Relaxed crystal structures

CdAl4As4Se (Imm2), relaxed in r2SCAN:
{"group": "Imm2", "cell": {"a": 4.039, "b": 20.368, "c": 5.792}, "sites": [["Cd", "2a", 0, 0, -0.015], ["Al", "4d", 0, 0.2033, -0.0051], ["Al", "4d", 0, 0.395, 0.0075], ["As", "4d", 0, 0.1072, 0.7431], ["As", "4d", 0, 0.3011, 0.7408], ["Se", "2b", 0, 0.5, 0.7955]]}
